Relaxed structures: Fm-3m CaS(100) on P63/mmc InGaO3(0001)

6 cells of CaS(100) on 10 of InGaO3(0001), with [03-1] along [4-510]; the film is strained by +1.2% and −2.6% in the plane and +0.5% along its normal. The learned potential PET-MAD placed the film on the substrate, for up to three pairs of terminations. DFT then relaxed up to 6 Å on each side of the interface, with the rest of the substrate held and the rest of the film rigid, and the same atoms of each slab alone.

The interface (42 Ca, 30 Ga, 30 In, 90 O and 42 S atoms), relaxed in r2SCAN+rVV10:
234
Lattice="-1.6608 -8.6296 0 9.9645 -5.753 0 0 0 51.84" pbc="T T F"
O 1.264 -8.862 6.743
O 7.907 -8.862 6.743
O -0.396 -5.986 6.743
O 6.247 -5.986 6.743
O 4.586 -3.109 6.743
Ga 2.034 -10.335 7.444
Ga 8.677 -10.335 7.444
Ga 0.373 -7.459 7.444
Ga 7.016 -7.459 7.444
Ga 5.355 -4.582 7.444
O 1.704 -10.522 9.225
O 8.347 -10.522 9.225
O 0.043 -7.645 9.225
O 6.686 -7.645 9.225
O 5.026 -4.769 9.225
O 4.94 -10.571 9.308
O 3.28 -7.694 9.308
O 1.619 -4.818 9.308
O 8.262 -4.818 9.308
O -0.042 -1.941 9.308
In 6.601 -11.53 10.263
In 4.94 -8.653 10.263
In 3.279 -5.777 10.263
In 9.922 -5.777 10.263
In 1.618 -2.9 10.263
In 3.352 -11.488 10.42
In 1.691 -8.611 10.42
In 8.334 -8.611 10.42
In 0.03 -5.734 10.42
In 6.673 -5.734 10.42
O 8.314 -12.458 11.35
O 0.01 -9.581 11.35
O 3.31 -9.593 11.427
O 6.653 -9.581 11.35
O 1.65 -6.716 11.427
O 4.992 -6.705 11.35
O 8.293 -6.716 11.427
O -0.011 -3.84 11.427
O 3.332 -3.828 11.35
O 6.632 -3.84 11.427
Ga 8.304 -12.465 13.344
O 6.643 -11.506 13.344
Ga 3.321 -9.588 13.344
Ga 6.643 -9.588 13.344
O 1.661 -8.63 13.344
O 4.982 -8.63 13.344
O 8.304 -8.629 13.344
Ga 1.661 -6.712 13.344
Ga 4.982 -6.712 13.344
Ga 8.304 -6.712 13.344
O 0 -5.753 13.344
O 3.321 -5.753 13.344
O 6.643 -5.753 13.344
Ga 0 -3.835 13.344
Ga 3.322 -3.835 13.344
Ga 6.643 -3.835 13.344
O 1.661 -2.876 13.344
O 4.982 -2.877 13.344
Ga 1.661 -0.959 13.344
O 0 0 13.344
O 8.304 -12.465 15.299
O 3.321 -9.588 15.299
O 6.643 -9.588 15.299
O 1.661 -6.712 15.299
O 4.982 -6.712 15.299
O 8.304 -6.712 15.299
O 0 -3.835 15.299
O 3.322 -3.835 15.299
O 6.643 -3.835 15.299
O 1.661 -0.959 15.299
In 6.643 -11.506 16.351
In 1.661 -8.63 16.351
In 4.982 -8.63 16.351
In 8.304 -8.629 16.351
In 0 -5.753 16.351
In 3.321 -5.753 16.351
In 6.643 -5.753 16.351
In 1.661 -2.876 16.351
In 4.982 -2.877 16.351
In 0 0 16.351
O 4.982 -10.547 17.402
O 8.304 -10.547 17.402
O 0 -7.671 17.402
O 3.321 -7.671 17.402
O 6.643 -7.671 17.402
O 1.661 -4.794 17.402
O 4.982 -4.794 17.402
O 8.304 -4.794 17.402
O 0 -1.918 17.402
O 3.322 -1.918 17.402
O 6.643 -11.506 19.358
Ga 4.982 -10.547 19.358
Ga 8.304 -10.547 19.358
O 1.661 -8.63 19.358
O 4.982 -8.63 19.358
O 8.304 -8.629 19.358
Ga 0 -7.671 19.358
Ga 3.321 -7.671 19.358
Ga 6.643 -7.671 19.358
O 0 -5.753 19.358
O 3.321 -5.753 19.358
O 6.643 -5.753 19.358
Ga 1.661 -4.794 19.358
Ga 4.982 -4.794 19.358
Ga 8.304 -4.794 19.358
O 1.661 -2.876 19.358
O 4.982 -2.877 19.358
Ga 0 -1.918 19.358
Ga 3.322 -1.918 19.358
O 0 0 19.358
O 1.651 -4.768 21.233
O 6.685 -13.409 21.328
O 4.92 -10.556 21.316
O 8.225 -10.582 21.299
O 3.226 -7.719 21.266
O 6.651 -7.651 21.272
O 5.019 -4.788 21.286
O 0.091 -1.861 21.292
O 0.009 -7.716 21.429
O 1.732 -10.531 21.476
In 4.99 -8.623 22.131
In 3.319 -5.76 22.092
In 8.351 -8.594 22.308
In -0.052 -5.707 22.33
In 6.599 -11.545 22.399
In 1.65 -2.914 22.38
In 9.937 -5.787 22.495
In 6.675 -5.743 22.497
In 4.981 -2.953 22.463
In 1.655 -8.575 22.569
O 4.871 -6.734 23.285
O -0.036 -3.832 23.295
O 4.951 -12.431 23.423
O 6.63 -9.566 23.354
O 8.289 -6.761 23.365
O 1.639 -6.404 23.438
O 3.252 -4.056 23.479
O 8.335 -12.475 23.575
O 3.439 -9.113 23.679
O 1.741 -1.106 23.658
Ga 4.128 -7.663 24.748
Ga 2.252 -5.063 24.805
Ga 6.652 -9.497 25.181
Ga 8.278 -12.612 25.449
Ga 1.305 -1.592 25.439
O 5.694 -8.058 25.639
O 1.468 -3.573 25.608
O 2.964 -6.602 25.653
O 0.092 -0.112 25.667
O 7.104 -11.119 25.771
S -0.507 -6.413 27.451
S 2.284 -1.439 27.555
Ca 2.118 -7.644 27.658
S 8.28 -8.428 27.771
Ca 5.799 -6.96 27.753
Ca 0.873 -3.959 27.773
Ca 9.559 -5.99 27.881
S 7.171 -4.559 27.933
Ca 6.848 -10.802 28.018
S 4.363 -9.332 27.998
Ca 4.782 -3.072 27.966
S 3.345 -5.277 28.128
Ca 4.395 -9.262 30.749
Ca 8.275 -8.335 30.692
S 1.881 -7.828 30.664
S 5.815 -6.913 30.736
S 9.709 -5.933 30.703
Ca 7.165 -4.523 30.735
S 0.795 -3.985 30.684
Ca 2.209 -1.599 30.743
S 6.939 -10.762 30.778
Ca -0.545 -6.407 30.757
Ca 3.317 -5.444 30.785
S 4.678 -3.02 30.775
Ca 6.907 -10.721 33.577
S 4.416 -9.283 33.577
S 8.291 -8.324 33.577
Ca 1.925 -7.845 33.577
Ca 5.8 -6.886 33.577
S -0.567 -6.407 33.577
Ca 9.675 -5.927 33.577
S 3.308 -5.448 33.577
S 7.183 -4.489 33.577
Ca 0.817 -4.01 33.577
Ca 4.692 -3.051 33.577
S 2.201 -1.612 33.577
S 6.907 -10.721 36.434
Ca 4.416 -9.283 36.434
Ca 8.291 -8.324 36.434
S 1.925 -7.845 36.434
S 5.8 -6.886 36.434
Ca -0.567 -6.407 36.434
S 9.675 -5.927 36.434
Ca 3.308 -5.448 36.434
Ca 7.183 -4.489 36.434
S 0.817 -4.01 36.434
S 4.692 -3.051 36.434
Ca 2.201 -1.612 36.434
Ca 6.907 -10.721 39.291
S 4.416 -9.283 39.291
S 8.291 -8.324 39.291
Ca 1.925 -7.845 39.291
Ca 5.8 -6.886 39.291
S -0.567 -6.407 39.291
Ca 9.675 -5.927 39.291
S 3.308 -5.448 39.291
S 7.183 -4.489 39.291
Ca 0.817 -4.01 39.291
Ca 4.692 -3.051 39.291
S 2.201 -1.612 39.291
S 6.907 -10.723 42.12
S 1.925 -7.846 42.12
S 5.8 -6.888 42.12
S 9.675 -5.929 42.12
S 0.818 -4.011 42.12
S 4.693 -3.052 42.12
Ca 4.418 -9.287 42.155
Ca 8.293 -8.328 42.155
Ca -0.564 -6.41 42.155
Ca 3.311 -5.451 42.155
Ca 7.186 -4.492 42.155
Ca 2.204 -1.616 42.155
Ca 6.912 -10.726 44.921
Ca 1.929 -7.849 44.921
Ca 5.804 -6.89 44.921
Ca 9.679 -5.932 44.921
Ca 0.822 -4.014 44.921
Ca 4.697 -3.055 44.921
S 4.42 -9.287 45.004
S 8.295 -8.328 45.004
S -0.562 -6.41 45.004
S 3.313 -5.451 45.004
S 7.188 -4.492 45.004
S 2.205 -1.616 45.004

The strained slab of Fm-3m CaS(100) alone (42 Ca and 42 S atoms), relaxed in r2SCAN+rVV10:
84
Lattice="-1.6608 -8.6296 0 9.9645 -5.753 0 0 0 30.24" pbc="T T F"
S 4.415 -9.273 6.549
S 8.29 -8.314 6.549
S -0.567 -6.396 6.549
S 3.308 -5.438 6.549
S 7.183 -4.479 6.549
S 2.201 -1.602 6.549
Ca 6.906 -10.711 6.644
Ca 1.924 -7.835 6.644
Ca 5.8 -6.877 6.644
Ca 9.674 -5.917 6.644
Ca 0.817 -3.999 6.644
Ca 4.692 -3.041 6.644
S 6.905 -10.71 9.429
Ca 4.414 -9.272 9.406
Ca 8.289 -8.313 9.407
S 1.923 -7.833 9.429
S 5.798 -6.875 9.429
Ca -0.568 -6.396 9.407
S 9.673 -5.916 9.429
Ca 3.307 -5.437 9.406
Ca 7.182 -4.478 9.407
S 0.816 -3.998 9.429
S 4.691 -3.039 9.429
Ca 2.2 -1.601 9.407
Ca 6.904 -10.708 12.264
S 4.413 -9.27 12.264
S 8.288 -8.311 12.264
Ca 1.922 -7.832 12.264
Ca 5.797 -6.873 12.264
S -0.569 -6.394 12.264
Ca 9.672 -5.914 12.264
S 3.306 -5.435 12.264
S 7.181 -4.476 12.264
Ca 0.815 -3.996 12.264
Ca 4.69 -3.038 12.264
S 2.199 -1.599 12.264
S 6.904 -10.708 15.121
Ca 4.413 -9.27 15.121
Ca 8.288 -8.311 15.121
S 1.922 -7.832 15.121
S 5.797 -6.873 15.121
Ca -0.569 -6.394 15.121
S 9.672 -5.914 15.121
Ca 3.306 -5.435 15.121
Ca 7.181 -4.476 15.121
S 0.815 -3.996 15.121
S 4.69 -3.038 15.121
Ca 2.199 -1.599 15.121
Ca 6.904 -10.708 17.978
S 4.413 -9.27 17.978
S 8.288 -8.311 17.978
Ca 1.922 -7.832 17.978
Ca 5.797 -6.873 17.978
S -0.569 -6.394 17.978
Ca 9.672 -5.914 17.978
S 3.306 -5.435 17.978
S 7.181 -4.476 17.978
Ca 0.815 -3.996 17.978
Ca 4.69 -3.038 17.978
S 2.199 -1.599 17.978
S 6.905 -10.71 20.807
Ca 4.416 -9.274 20.842
Ca 8.291 -8.315 20.842
S 1.922 -7.833 20.807
S 5.798 -6.875 20.807
Ca -0.567 -6.397 20.842
S 9.673 -5.916 20.807
Ca 3.308 -5.438 20.842
Ca 7.183 -4.479 20.842
S 0.815 -3.998 20.807
S 4.69 -3.039 20.807
Ca 2.201 -1.603 20.842
Ca 6.909 -10.713 23.608
Ca 1.927 -7.836 23.608
Ca 5.802 -6.878 23.608
Ca 9.677 -5.919 23.608
Ca 0.82 -4.001 23.608
Ca 4.695 -3.042 23.608
S 4.417 -9.274 23.691
S 8.292 -8.315 23.691
S -0.565 -6.397 23.691
S 3.31 -5.438 23.691
S 7.185 -4.479 23.691
S 2.203 -1.603 23.691
